Relaxed structures from a DFT study of interstitial H in amorphous In-Ga-Zn oxide (In:Ga:Zn = 2:1:2)

They can include metastable forms and reference structures, such as a clean host or a free molecule. Learned potentials proposed many of the starting structures, and made any amorphous part.

A periodic cell (Ga14HIn28O91Zn28, charge +1), relaxed in r2SCAN:
162
Lattice="12.712 0 0 0 12.712 0 0 0 12.712" pbc="T T T"
In 6.488 3.424 0.025
O 2.427 2.539 0.136
Ga 1.835 4.296 0.079
In 8.854 5.624 0.331
In 0.525 11.918 0.307
O 7.99 7.502 0.352
O 7.892 1.986 0.561
O 9.97 3.623 0.737
O 10.216 0.498 0.769
Zn 11.851 3.786 0.76
O 0.352 5.554 0.767
Zn 3.655 6.365 0.8
In 1.312 8.857 0.884
O 9.683 9.874 0.98
O 7.339 11.797 0.972
O 5.16 2.079 1.073
Zn 6.172 8.301 1.19
O 5.42 6.511 1.391
Zn 3.771 11.175 1.427
O 10.555 6.735 1.477
O 0.134 0.645 1.739
Zn 6.403 0.616 1.723
O 7.386 4.572 1.733
O 2.773 4.792 1.675
Ga 10.569 8.572 1.814
O 1.846 10.817 1.771
Zn 3.774 3.119 2.046
O 4.538 9.472 1.995
Zn 8.272 10.56 2.168
In 8.724 2.98 2.379
O 1.804 7.474 2.484
O 12.241 9.152 2.481
In 11.043 0.146 2.644
O 12.617 3.464 2.563
O 4.924 12.137 2.735
Ga 0.975 1.942 2.763
In 1.073 5.343 2.839
Ga 6.109 5.599 2.805
O 6.996 9.274 2.8
O 2.736 1.814 2.978
O 7.244 1.659 3.313
O 9.545 11.556 3.272
O 5.11 4.033 3.376
In 3.523 8.356 3.428
Ga 5.699 10.552 3.461
Zn 10.489 6.297 3.617
O 9.857 8.431 3.636
Zn 1.402 10.818 3.629
O 9.97 1.614 3.714
O 9.703 4.46 3.66
Ga 0.339 8.087 3.771
Zn 3.681 0.408 3.95
O 12.387 6.406 3.954
O 4.632 6.73 4.044
O 7.265 6.347 4.123
Zn 7.976 8.253 4.131
O 12.263 11.635 4.129
Ga 5.946 2.604 4.277
O 0.235 1.717 4.509
O 2.051 4.571 4.504
O 1.748 9.059 4.546
In 8.387 0.219 4.565
In 11.133 3.147 4.579
Zn 3.835 5.033 4.646
In 10.7 10.222 4.566
O 6.945 11.394 4.626
O 4.577 9.71 4.673
O 2.262 12.101 4.831
O 4.83 1.445 5.098
Ga 0.626 0.072 5.252
In 8.349 4.981 5.389
Zn 1.456 3.275 5.641
O 6.833 3.528 5.572
O 12.028 8.759 5.564
O 10.101 6.24 5.755
In 5.826 7.116 5.785
O 9.561 11.367 5.915
O 7.358 8.66 5.992
O 12.265 3.697 6.23
O 9.561 3.441 6.256
O 4.565 5.377 6.411
Zn 1.147 8.729 6.426
O 7.684 0.657 6.536
Zn 5.704 0.656 6.619
Ga 10.977 7.629 6.59
In 3.994 10.129 6.566
In 7.473 10.767 6.579
O 12.6 12.681 6.908
O 1.749 2.157 7.122
O 7.326 5.934 7.081
O 4.649 8.199 7.143
Zn 10.593 12.358 7.134
O 5.448 11.466 7.246
In 5.803 3.971 7.334
O 2.09 10.158 7.341
Zn 8.638 2.142 7.423
In 10.728 4.741 7.405
O 9.773 8.689 7.448
O 1.702 7.31 7.576
Zn 8.076 7.692 7.628
In 12.453 2.123 7.82
O 4.852 2.076 7.917
In 3.73 6.544 8.034
O 11.593 6.64 8.044
O 10.415 1.388 8.052
Ga 3.068 1.632 8.271
In 0.725 5.715 8.546
O 8.189 10.621 8.534
In 0.942 11.679 8.492
O 7.359 3.105 8.621
O 2.889 12.547 8.556
O 2.608 4.888 8.71
Ga 9.899 9.911 8.836
O 10.976 11.394 8.793
O 12.196 3.962 8.906
O 5.408 5.165 9.129
Zn 2.234 9.035 9.06
Zn 4.63 11.724 9.096
O 9.62 5.037 9.16
O 0.157 0.827 9.537
In 7.549 5.159 9.529
O 0.506 9.864 9.465
Zn 6.185 1.857 9.551
O 8.091 7.314 9.607
Zn 10.24 6.934 9.786
O 3.34 7.607 9.834
Zn 7.69 11.904 9.89
O 5.983 0.026 10.005
In 10.816 0.429 10.017
O 2.853 2.292 10.01
O 3.724 10.234 9.969
In 3.908 4.12 10.181
O 10.514 8.89 10.277
Zn 10.857 4.092 10.454
O 0.423 6.178 10.654
O 8.966 0.333 10.971
H 0.375 5.242 10.972
Ga 12.173 9.712 11.023
In 1.082 1.94 11.07
O 10.744 2.295 11.101
O 5.274 2.732 11.119
Zn 2.174 6.819 11.125
Zn 4.252 8.71 11.165
In 7.82 8.496 11.303
O 7.981 10.537 11.298
Zn 2.795 11.227 11.261
O 10.527 5.836 11.543
O 7.617 4.707 11.566
O 11.531 11.42 11.695
O 1.936 0.173 11.8
O 0.28 3.685 11.809
O 3.112 5.199 11.771
O 1.225 10.228 11.976
In 3.97 1.287 12.145
O 5.866 9.068 12.05
Zn 6.194 11.039 12.284
Ga 9.507 1.854 12.389
O 4.398 11.92 12.424
O 12.241 8.361 12.455
In 9.428 11.533 12.469
Ga 11.785 6.606 12.641
O 2.903 7.905 12.571

A periodic cell (Ga14HIn28O91Zn28, charge +1), relaxed in HSE06:
162
Lattice="12.712 0 0 0 12.712 0 0 0 12.712" pbc="T T T"
In 6.499 3.405 0.02
O 2.437 2.542 0.108
Ga 1.829 4.291 0.069
In 8.851 5.617 0.318
O 7.974 7.478 0.337
In 0.537 11.908 0.304
O 7.9 1.988 0.56
O 9.963 3.626 0.742
Zn 11.848 3.78 0.748
O 10.213 0.474 0.764
O 0.344 5.545 0.756
Zn 3.652 6.357 0.801
In 1.328 8.851 0.872
O 9.687 9.879 0.999
O 7.329 11.809 0.976
O 5.167 2.099 1.088
Zn 6.153 8.305 1.207
O 5.402 6.521 1.435
Zn 3.771 11.17 1.446
O 10.545 6.751 1.479
Zn 6.394 0.615 1.748
O 7.384 4.564 1.723
O 2.762 4.786 1.662
O 0.121 0.604 1.754
Ga 10.559 8.578 1.844
O 1.84 10.805 1.763
O 4.527 9.467 2.017
Zn 3.77 3.131 2.073
Zn 8.267 10.581 2.162
In 8.723 2.983 2.369
O 12.639 3.455 2.531
O 1.815 7.476 2.474
O 12.245 9.138 2.465
In 11.022 0.137 2.639
Ga 0.957 1.924 2.751
In 1.074 5.329 2.826
Ga 6.122 5.583 2.806
O 6.991 9.293 2.806
O 4.922 12.132 2.751
O 2.717 1.806 2.954
O 7.252 1.673 3.322
O 9.534 11.565 3.292
O 5.114 4.042 3.393
In 3.519 8.357 3.444
Ga 5.692 10.552 3.479
Zn 10.501 6.273 3.617
Zn 1.379 10.815 3.62
O 9.963 1.607 3.707
O 9.693 4.441 3.669
Ga 0.345 8.08 3.747
O 9.85 8.454 3.651
O 12.397 6.403 3.927
Zn 3.667 0.42 3.954
O 7.261 6.339 4.123
O 4.618 6.754 4.091
Zn 7.963 8.255 4.131
O 12.233 11.629 4.131
Ga 5.957 2.615 4.29
O 0.208 1.716 4.496
O 2.054 4.565 4.488
O 1.736 9.052 4.531
In 8.377 0.214 4.564
In 11.089 3.124 4.604
In 10.689 10.224 4.581
O 6.942 11.394 4.644
Zn 3.829 5.053 4.669
O 4.55 9.73 4.679
O 2.224 12.122 4.796
O 4.843 1.444 5.087
Ga 0.595 0.072 5.236
In 8.345 4.991 5.397
Zn 1.416 3.268 5.607
O 6.828 3.547 5.584
O 12.02 8.759 5.563
O 10.101 6.236 5.741
In 5.833 7.096 5.802
O 9.56 11.354 5.928
O 7.346 8.659 5.995
O 12.238 3.678 6.22
O 9.553 3.463 6.268
O 4.567 5.373 6.439
Zn 1.153 8.738 6.418
O 7.697 0.674 6.518
Zn 5.715 0.648 6.606
Ga 10.975 7.624 6.579
In 4.034 10.097 6.587
In 7.482 10.752 6.579
O 12.61 12.674 6.907
O 1.741 2.176 7.114
O 7.324 5.944 7.073
Zn 10.602 12.351 7.142
O 4.674 8.182 7.16
O 5.461 11.454 7.242
In 5.809 3.976 7.349
O 2.125 10.16 7.327
Zn 8.636 2.152 7.424
In 10.729 4.748 7.407
O 9.777 8.662 7.467
O 1.704 7.301 7.553
Zn 8.064 7.699 7.646
In 12.46 2.132 7.821
O 4.857 2.082 7.905
O 10.43 1.399 8.037
In 3.715 6.552 8.032
O 11.608 6.623 8.011
Ga 3.07 1.657 8.248
In 0.731 5.72 8.538
O 8.184 10.588 8.529
In 0.982 11.706 8.47
O 2.901 12.574 8.547
O 7.359 3.11 8.63
O 2.613 4.914 8.728
Ga 9.902 9.903 8.838
O 10.938 11.408 8.812
O 12.193 3.971 8.885
O 5.422 5.145 9.147
Zn 2.25 9.07 9.057
Zn 4.642 11.74 9.088
O 9.619 5.058 9.156
O 0.155 0.842 9.533
In 7.555 5.152 9.544
O 0.532 9.925 9.458
Zn 6.165 1.862 9.557
O 8.075 7.311 9.63
Zn 10.242 6.943 9.796
O 3.331 7.625 9.82
Zn 7.707 11.875 9.897
O 6.014 0.021 9.987
In 10.816 0.457 9.995
O 2.847 2.322 9.974
O 3.736 10.257 9.976
In 3.91 4.124 10.185
O 10.562 8.889 10.255
Zn 10.861 4.099 10.447
O 0.437 6.163 10.63
O 8.996 0.299 10.974
H 0.383 5.238 10.96
Ga 12.203 9.717 11.014
In 1.113 1.942 11.051
O 10.703 2.303 11.089
O 5.258 2.721 11.137
Zn 2.186 6.808 11.114
Zn 4.239 8.72 11.166
In 7.776 8.482 11.311
O 8.001 10.509 11.309
Zn 2.803 11.245 11.271
O 7.609 4.697 11.571
O 10.531 5.84 11.555
O 11.556 11.397 11.721
O 1.927 0.184 11.806
O 0.285 3.664 11.8
O 3.112 5.191 11.769
O 1.247 10.226 11.976
O 5.855 9.078 12.06
In 3.977 1.295 12.191
Zn 6.201 11.047 12.296
Ga 9.503 1.824 12.388
O 12.289 8.344 12.426
In 9.469 11.5 12.448
O 4.394 11.941 12.443
O 2.908 7.897 12.564
Ga 11.779 6.616 12.659

A periodic cell (Ga14HIn28O91Zn28, charge -1), relaxed in r2SCAN:
162
Lattice="12.712 0 0 0 12.712 0 0 0 12.712" pbc="T T T"
In 6.373 3.536 0.002
Ga 1.688 4.309 0.022
O 2.248 2.533 0.098
H 5.141 4.888 0.098
O 12.152 8.354 0.066
In 8.923 5.638 0.344
O 7.679 7.344 0.308
In 0.513 11.838 0.332
O 7.779 2.026 0.56
Zn 3.921 6.087 0.617
O 10.164 0.499 0.701
O 0.321 5.547 0.735
O 7.359 11.767 0.725
O 9.928 3.555 0.762
Zn 11.779 3.854 0.804
In 1.493 8.776 0.835
O 9.582 9.711 0.845
O 5.085 2.066 1.078
Zn 6.088 8.412 1.157
Zn 3.715 11.255 1.437
Zn 6.454 0.662 1.595
O 2.733 4.768 1.61
O 10.377 6.663 1.572
Ga 10.729 8.484 1.558
O 0.113 0.655 1.698
O 7.411 4.648 1.762
O 1.801 10.779 1.759
O 5.173 6.824 1.893
O 4.489 9.556 1.929
Zn 8.252 10.512 2.033
Zn 3.773 3.172 2.075
In 8.675 3.014 2.394
O 1.746 7.503 2.478
In 11.013 0.174 2.579
O 12.586 3.485 2.579
Ga 0.955 1.956 2.72
O 12.07 9.237 2.682
O 4.956 12.195 2.675
In 1.085 5.363 2.817
Ga 6.163 5.588 2.795
O 6.954 9.33 2.777
O 2.719 1.796 2.895
O 9.497 11.561 3.121
O 7.227 1.663 3.295
In 3.593 8.283 3.323
O 5.115 4.075 3.404
Ga 5.673 10.605 3.422
Zn 10.422 6.391 3.587
O 9.76 8.402 3.649
Zn 1.38 10.768 3.639
O 9.964 1.622 3.69
O 9.666 4.474 3.686
Ga 0.309 8.086 3.797
Zn 3.673 0.432 3.905
O 12.368 6.393 3.93
Zn 7.92 8.262 4.116
O 12.232 11.674 4.069
O 7.165 6.351 4.196
Ga 5.952 2.618 4.285
O 2.065 4.465 4.431
In 10.71 10.159 4.369
In 8.414 0.199 4.516
O 0.243 1.724 4.484
In 11.129 3.174 4.542
O 4.334 6.81 4.454
O 1.737 9.038 4.547
O 4.531 9.758 4.59
O 6.904 11.437 4.598
Zn 3.809 5.003 4.755
O 2.242 12.12 4.765
O 4.8 1.473 5.084
Ga 0.593 0.061 5.2
In 8.356 5.001 5.422
Zn 1.446 3.219 5.612
O 6.845 3.516 5.597
O 12.006 8.77 5.623
O 10.079 6.279 5.795
O 9.584 11.339 5.774
In 5.826 7.065 5.873
O 7.343 8.638 6.002
O 12.27 3.663 6.206
O 9.577 3.462 6.266
Zn 1.14 8.723 6.439
O 7.679 0.665 6.467
O 4.572 5.253 6.528
In 4.014 10.064 6.511
In 7.485 10.74 6.484
Zn 5.705 0.624 6.559
Ga 10.921 7.693 6.653
O 12.591 12.632 6.871
O 1.757 2.112 7.111
O 7.322 5.913 7.128
Zn 10.59 12.196 7.12
O 4.702 8.202 7.229
O 5.422 11.459 7.213
O 2.128 10.176 7.301
Zn 8.648 2.122 7.373
In 5.85 3.886 7.413
In 10.787 4.764 7.382
O 1.727 7.381 7.691
Zn 8.053 7.675 7.685
O 9.738 8.648 7.665
In 12.438 2.118 7.782
O 10.409 1.328 7.94
O 4.875 1.969 7.97
In 3.727 6.525 8.047
O 11.641 6.63 8.014
Ga 3.059 1.625 8.299
O 8.163 10.695 8.387
In 0.97 11.706 8.444
O 2.9 12.548 8.629
O 7.384 2.978 8.667
O 2.587 4.911 8.748
In 0.716 5.803 8.775
O 12.234 3.968 8.903
O 10.882 11.374 8.865
Zn 2.287 9.015 9.033
Zn 4.648 11.671 9.043
O 9.66 5.033 9.127
Ga 9.777 9.9 9.115
O 5.468 5.076 9.21
O 0.084 0.837 9.494
O 0.611 9.956 9.467
Zn 6.194 1.717 9.621
In 7.615 5.098 9.59
Zn 10.272 6.915 9.72
O 8.093 7.281 9.674
O 3.505 7.619 9.841
Zn 7.729 11.816 9.846
In 10.706 0.494 9.922
O 2.762 2.302 10.012
O 3.736 10.239 9.983
In 3.897 4.087 10.196
O 5.992 12.534 10.191
O 10.797 8.747 10.258
Zn 10.956 4.108 10.488
O 0.448 6.718 10.67
O 8.663 10.281 10.82
O 8.893 0.278 10.957
O 10.561 2.303 11.011
Ga 12.264 9.677 11.003
In 0.963 1.938 11.06
O 5.231 2.612 11.078
Zn 2.272 6.908 11.111
Zn 4.369 8.761 11.158
Zn 2.708 11.268 11.157
In 7.861 8.484 11.377
O 10.567 5.846 11.53
O 7.832 4.548 11.572
O 1.786 0.138 11.75
O 2.93 5.164 11.671
O 0.09 3.641 11.809
O 11.588 11.317 11.773
O 5.991 9.352 11.971
O 1.264 10.09 11.957
Zn 6.023 11.347 12.077
In 3.845 1.353 12.187
Ga 12.099 6.583 12.205
Ga 9.405 1.881 12.378
In 9.492 11.474 12.401
O 4.215 12.001 12.421
O 3.147 7.836 12.6

A periodic cell (Ga14HIn28O91Zn28, charge -1), relaxed in HSE06:
162
Lattice="12.712 0 0 0 12.712 0 0 0 12.712" pbc="T T T"
O 2.308 2.531 0.046
In 6.387 3.526 0.017
Ga 1.7 4.292 0.015
H 5.12 4.807 0.15
O 12.167 8.286 0.156
O 7.696 7.376 0.297
In 0.498 11.848 0.316
In 8.916 5.661 0.355
O 7.792 2.028 0.561
Zn 3.883 6.103 0.648
O 10.161 0.474 0.706
O 0.321 5.515 0.718
O 7.362 11.759 0.722
O 9.936 3.537 0.77
Zn 11.787 3.832 0.789
In 1.473 8.764 0.811
O 9.654 9.77 0.899
O 5.109 2.045 1.103
Zn 6.08 8.406 1.177
Zn 3.716 11.219 1.446
Ga 10.768 8.474 1.528
Zn 6.481 0.654 1.61
O 2.714 4.755 1.61
O 10.309 6.683 1.613
O 0.098 0.619 1.72
O 1.773 10.757 1.715
O 7.431 4.643 1.769
O 5.2 6.787 1.862
O 4.462 9.518 1.949
Zn 8.265 10.514 2.041
Zn 3.78 3.172 2.074
In 8.685 3.019 2.395
O 1.734 7.506 2.47
In 10.985 0.165 2.584
O 12.599 3.476 2.561
Ga 0.935 1.943 2.718
O 12.03 9.238 2.73
O 4.947 12.167 2.68
In 1.068 5.354 2.806
Ga 6.172 5.572 2.791
O 6.947 9.349 2.783
O 2.7 1.804 2.877
O 9.472 11.578 3.161
O 7.245 1.671 3.305
O 5.119 4.07 3.411
In 3.545 8.306 3.361
Ga 5.672 10.604 3.447
Zn 10.404 6.406 3.609
Zn 1.325 10.769 3.599
O 9.963 1.618 3.695
O 9.658 4.459 3.708
Ga 0.294 8.077 3.79
O 9.736 8.396 3.759
Zn 3.659 0.44 3.89
O 12.36 6.389 3.913
Zn 7.889 8.263 4.131
O 12.191 11.676 4.067
O 7.158 6.337 4.2
Ga 5.959 2.617 4.288
O 2.053 4.502 4.438
O 4.345 6.825 4.435
In 10.689 10.15 4.384
In 8.407 0.197 4.532
O 0.217 1.735 4.476
O 1.712 9.043 4.525
In 11.093 3.162 4.567
O 4.508 9.773 4.597
O 6.9 11.437 4.627
Zn 3.805 5.021 4.748
O 2.192 12.138 4.696
O 4.816 1.453 5.064
Ga 0.56 0.067 5.168
In 8.352 4.995 5.427
Zn 1.405 3.234 5.586
O 6.835 3.525 5.599
O 12.003 8.765 5.649
O 10.076 6.256 5.826
O 9.586 11.324 5.803
In 5.821 7.038 5.868
O 7.308 8.636 6.019
O 12.242 3.652 6.208
O 9.568 3.468 6.284
Zn 1.145 8.749 6.429
Zn 5.724 0.619 6.545
O 7.7 0.675 6.468
O 4.559 5.258 6.539
In 4.086 10.04 6.532
In 7.507 10.726 6.491
Ga 10.914 7.685 6.658
O 12.603 12.632 6.854
O 1.75 2.137 7.096
O 7.304 5.904 7.11
Zn 10.607 12.19 7.141
O 4.713 8.174 7.226
O 5.449 11.454 7.222
O 2.188 10.187 7.261
Zn 8.665 2.121 7.397
In 5.872 3.914 7.417
In 10.777 4.767 7.391
O 1.72 7.393 7.682
Zn 8.025 7.665 7.69
O 9.73 8.601 7.703
In 12.444 2.135 7.791
O 4.901 2 7.942
O 10.436 1.328 7.957
In 3.705 6.534 8.036
O 11.643 6.622 8.015
Ga 3.086 1.677 8.251
O 8.123 10.634 8.404
In 1.074 11.767 8.355
O 2.959 12.598 8.573
O 7.392 2.988 8.678
O 2.589 4.954 8.793
In 0.712 5.813 8.768
O 12.232 3.983 8.892
O 10.827 11.371 8.889
Zn 2.302 9.041 8.998
Zn 4.67 11.69 9.048
O 9.658 5.038 9.134
Ga 9.754 9.883 9.123
O 5.489 5.05 9.23
O 0.657 10.065 9.393
O 0.11 0.848 9.475
Zn 6.184 1.73 9.621
In 7.627 5.075 9.618
Zn 10.286 6.928 9.722
O 8.082 7.261 9.68
O 3.501 7.644 9.817
Zn 7.758 11.806 9.845
In 10.742 0.488 9.94
O 2.776 2.34 9.954
O 3.725 10.27 9.978
In 3.913 4.09 10.214
O 10.86 8.776 10.242
O 6.021 12.533 10.191
Zn 10.953 4.1 10.484
O 0.466 6.701 10.664
O 8.663 10.236 10.837
O 8.924 0.247 10.95
Ga 12.276 9.812 10.872
In 1.026 1.935 11.024
O 10.546 2.297 11.012
O 5.229 2.596 11.096
Zn 2.298 6.88 11.08
Zn 4.334 8.781 11.155
Zn 2.681 11.262 11.166
In 7.784 8.466 11.341
O 10.576 5.851 11.538
O 7.822 4.572 11.6
O 2.958 5.162 11.689
O 11.589 11.389 11.722
O 1.776 0.134 11.751
O 0.122 3.593 11.807
O 1.197 10.078 11.926
O 5.963 9.35 11.966
Zn 6.022 11.346 12.08
In 3.893 1.338 12.23
Ga 12.124 6.572 12.189
Ga 9.423 1.872 12.398
In 9.494 11.46 12.388
O 4.205 11.992 12.429
O 3.117 7.845 12.582

A periodic cell (Ga14HIn28O91Zn28, charge +1), relaxed in r2SCAN:
162
Lattice="12.712 0 0 0 12.712 0 0 0 12.712" pbc="T T T"
In 6.498 3.405 0.019
Ga 1.794 4.308 0.022
O 2.229 2.51 0.131
In 8.847 5.654 0.329
O 8.006 7.532 0.341
In 0.468 11.865 0.35
O 7.9 1.964 0.561
O 0.339 5.467 0.65
O 10.229 0.476 0.769
O 9.918 3.635 0.762
Zn 3.659 6.352 0.804
In 1.279 8.794 0.913
O 9.761 9.824 0.965
O 7.35 11.752 0.988
O 5.12 2.075 1.071
Zn 6.165 8.313 1.195
Zn 11.474 4.489 1.357
O 5.417 6.524 1.405
Zn 3.761 11.164 1.424
Ga 10.729 8.396 1.529
O 2.762 4.76 1.65
O 10.476 6.5 1.597
Zn 6.395 0.582 1.717
O 7.345 4.558 1.727
O 0.119 0.641 1.756
O 1.833 10.785 1.756
O 4.536 9.472 2.001
Zn 3.783 3.131 2.09
Zn 8.327 10.443 2.131
In 8.671 2.971 2.401
O 1.833 7.415 2.493
O 12.266 9.075 2.455
In 11.025 0.144 2.655
Ga 0.927 1.984 2.735
O 12.575 3.557 2.702
O 4.911 12.137 2.73
Ga 6.101 5.594 2.81
O 6.989 9.259 2.813
In 1.165 5.346 2.895
O 2.692 1.839 2.969
O 9.513 11.549 3.238
O 7.214 1.632 3.309
O 5.111 4.018 3.394
In 3.535 8.341 3.432
Ga 5.7 10.55 3.46
O 9.869 8.409 3.59
Zn 1.399 10.791 3.618
O 9.948 1.6 3.727
O 9.695 4.427 3.663
Zn 10.441 6.356 3.652
Ga 0.317 8.054 3.796
Zn 3.648 0.416 3.928
O 12.39 6.362 3.939
O 7.264 6.326 4.129
O 4.632 6.707 4.054
Zn 8.01 8.228 4.117
O 12.245 11.6 4.101
Ga 5.934 2.575 4.291
O 0.219 1.707 4.497
O 1.747 9.033 4.527
In 10.668 10.18 4.48
In 8.381 0.191 4.556
In 11.127 3.132 4.593
O 2.087 4.549 4.558
O 6.914 11.397 4.645
Zn 3.868 5.005 4.683
O 4.57 9.708 4.67
O 2.239 12.096 4.801
O 4.803 1.427 5.106
Ga 0.596 0.052 5.217
In 8.345 4.959 5.391
O 12.033 8.741 5.543
O 6.831 3.501 5.576
Zn 1.447 3.246 5.661
O 10.089 6.239 5.742
In 5.839 7.101 5.782
O 9.57 11.345 5.885
O 7.365 8.648 5.98
O 9.56 3.438 6.27
O 12.261 3.668 6.253
O 4.576 5.352 6.439
Zn 1.153 8.736 6.411
O 7.685 0.647 6.532
Zn 5.701 0.62 6.611
Ga 10.957 7.642 6.566
In 4.012 10.107 6.575
In 7.484 10.751 6.574
O 12.598 12.687 6.886
O 7.322 5.919 7.083
O 4.66 8.175 7.132
Zn 10.596 12.351 7.107
O 1.75 2.176 7.177
In 5.805 3.93 7.343
O 2.099 10.152 7.328
O 5.454 11.444 7.27
Zn 8.635 2.129 7.425
In 10.745 4.749 7.389
O 9.758 8.683 7.45
O 1.724 7.345 7.588
Zn 8.063 7.684 7.617
In 12.448 2.133 7.841
O 4.854 2.046 7.926
In 3.738 6.522 8.038
O 11.556 6.653 8.025
O 10.418 1.382 8.056
Ga 3.076 1.598 8.286
O 8.193 10.621 8.532
In 0.937 11.661 8.455
O 2.883 12.519 8.549
O 7.352 3.076 8.637
In 0.697 5.839 8.632
O 2.557 4.925 8.786
Ga 9.901 9.915 8.825
O 10.981 11.389 8.769
O 12.194 4.016 8.938
O 9.574 5.021 9.107
O 5.39 5.128 9.131
Zn 2.224 9.002 9.058
Zn 4.619 11.707 9.119
O 0.145 0.798 9.524
In 7.518 5.153 9.522
O 0.516 9.877 9.467
Zn 6.176 1.832 9.572
O 8.078 7.311 9.6
Zn 10.193 6.939 9.73
O 3.436 7.62 9.813
Zn 7.701 11.911 9.886
O 5.98 0.001 10.026
In 10.803 0.409 10.016
O 3.693 10.232 9.994
O 2.889 2.211 10.056
In 3.887 4.088 10.183
O 10.519 8.889 10.267
H 0.347 4.119 10.445
Zn 10.691 4.061 10.437
O 0.466 6.636 10.571
O 8.969 0.33 10.975
Ga 12.151 9.705 11.011
In 1.079 1.824 11.076
O 10.786 2.29 11.12
O 5.265 2.724 11.139
Zn 2.274 6.805 11.086
Zn 4.268 8.72 11.174
In 7.807 8.507 11.288
O 7.98 10.539 11.289
Zn 2.739 11.164 11.294
O 0.483 3.786 11.355
O 10.532 5.821 11.472
O 7.641 4.698 11.559
O 11.515 11.418 11.682
O 3.154 5.185 11.793
O 1.907 0.09 11.857
O 1.127 10.133 12.003
Ga 12.122 6.51 12.071
O 5.87 9.084 12.063
In 3.917 1.294 12.168
Zn 6.188 11.063 12.275
Ga 9.561 1.871 12.435
O 4.38 11.925 12.428
In 9.414 11.519 12.484
O 2.905 7.903 12.59
O 12.042 8.287 12.606

A periodic cell (Ga14HIn28O91Zn28, charge +1), relaxed in HSE06:
162
Lattice="12.712 0 0 0 12.712 0 0 0 12.712" pbc="T T T"
In 6.513 3.395 0.023
Ga 1.793 4.292 0.008
O 2.278 2.508 0.081
In 8.849 5.655 0.331
O 7.974 7.507 0.326
In 0.474 11.868 0.346
O 7.905 1.966 0.568
O 0.331 5.441 0.629
O 10.222 0.458 0.763
O 9.909 3.635 0.772
Zn 3.639 6.349 0.814
In 1.281 8.79 0.909
O 9.77 9.823 0.974
O 7.356 11.755 0.986
O 5.136 2.09 1.091
Zn 6.142 8.309 1.213
Zn 11.477 4.469 1.352
O 5.386 6.528 1.449
Zn 3.762 11.157 1.441
Ga 10.757 8.396 1.497
O 2.739 4.746 1.639
O 10.457 6.514 1.596
Zn 6.402 0.579 1.74
O 7.339 4.553 1.723
O 1.823 10.78 1.74
O 0.102 0.62 1.766
O 4.518 9.462 2.021
Zn 3.778 3.137 2.109
Zn 8.33 10.447 2.129
In 8.668 2.979 2.401
O 1.841 7.41 2.484
O 12.269 9.068 2.453
In 11.001 0.141 2.648
Ga 0.903 1.969 2.742
O 12.579 3.553 2.701
O 4.914 12.129 2.741
Ga 6.105 5.579 2.815
O 6.982 9.274 2.818
O 2.67 1.831 2.942
In 1.165 5.339 2.89
O 7.225 1.644 3.322
O 9.503 11.557 3.254
O 5.108 4.023 3.411
In 3.529 8.339 3.448
Ga 5.695 10.55 3.478
Zn 10.437 6.367 3.647
O 9.859 8.421 3.627
Zn 1.373 10.785 3.604
O 9.947 1.598 3.723
O 9.683 4.42 3.67
Ga 0.312 8.048 3.788
Zn 3.636 0.425 3.926
O 12.392 6.359 3.914
O 7.254 6.32 4.132
O 4.616 6.726 4.101
Zn 7.994 8.232 4.122
O 12.215 11.595 4.096
Ga 5.943 2.584 4.301
O 0.195 1.705 4.497
O 2.089 4.546 4.546
O 1.736 9.025 4.512
In 10.656 10.179 4.485
In 8.377 0.187 4.558
In 11.097 3.128 4.601
Zn 3.863 5.019 4.709
O 4.546 9.726 4.673
O 6.916 11.396 4.662
O 2.202 12.112 4.761
O 4.815 1.421 5.09
Ga 0.567 0.046 5.199
In 8.344 4.968 5.396
O 12.033 8.736 5.547
Zn 1.408 3.247 5.636
O 6.826 3.521 5.582
O 10.09 6.234 5.742
In 5.844 7.08 5.799
O 9.573 11.33 5.895
O 7.349 8.646 5.99
O 12.235 3.654 6.247
O 9.556 3.459 6.276
Zn 1.165 8.743 6.405
O 7.703 0.663 6.514
O 4.572 5.345 6.47
Zn 5.719 0.611 6.592
Ga 10.956 7.637 6.561
In 4.057 10.077 6.592
In 7.496 10.736 6.573
O 12.609 12.674 6.882
O 7.315 5.926 7.072
O 4.679 8.157 7.145
Zn 10.606 12.34 7.117
O 1.741 2.197 7.17
O 2.14 10.156 7.309
O 5.47 11.433 7.265
Zn 8.641 2.141 7.424
In 5.824 3.943 7.355
In 10.746 4.756 7.388
O 9.764 8.652 7.478
O 1.724 7.347 7.588
Zn 8.05 7.686 7.633
In 12.451 2.144 7.843
O 4.873 2.056 7.899
O 10.435 1.39 8.045
In 3.727 6.528 8.042
O 11.574 6.639 8.002
Ga 3.095 1.626 8.243
In 0.991 11.692 8.419
O 8.183 10.589 8.526
O 2.905 12.55 8.523
O 7.358 3.085 8.646
In 0.7 5.847 8.64
O 2.561 4.957 8.819
Ga 9.898 9.909 8.829
O 10.941 11.402 8.792
O 12.195 4.024 8.93
Zn 2.24 9.026 9.045
O 9.569 5.045 9.095
Zn 4.63 11.723 9.112
O 5.409 5.113 9.151
O 0.147 0.809 9.513
In 7.526 5.145 9.546
O 0.551 9.949 9.453
Zn 6.161 1.84 9.575
O 8.067 7.309 9.623
Zn 10.196 6.952 9.732
O 3.436 7.636 9.804
Zn 7.712 11.883 9.891
O 6.004 0 10.011
In 10.804 0.434 10.005
O 2.919 2.236 10.003
O 3.698 10.255 9.999
In 3.898 4.095 10.193
O 10.578 8.896 10.247
Zn 10.679 4.074 10.425
H 0.327 4.091 10.452
O 0.473 6.624 10.574
O 8.991 0.29 10.974
In 1.15 1.813 11.026
Ga 12.175 9.748 10.98
O 10.72 2.301 11.099
Zn 2.289 6.794 11.072
O 5.263 2.719 11.161
Zn 4.25 8.733 11.179
O 0.49 3.736 11.345
In 7.753 8.49 11.297
O 7.993 10.507 11.296
Zn 2.733 11.169 11.301
O 10.534 5.826 11.474
O 7.643 4.692 11.572
O 11.532 11.422 11.697
O 3.152 5.179 11.792
O 1.899 0.09 11.858
O 1.122 10.126 12.002
Ga 12.127 6.506 12.067
O 5.852 9.092 12.075
In 3.949 1.297 12.211
Zn 6.195 11.065 12.289
Ga 9.554 1.854 12.44
O 4.378 11.941 12.444
In 9.434 11.495 12.469
O 2.893 7.899 12.585
O 12.057 8.269 12.624
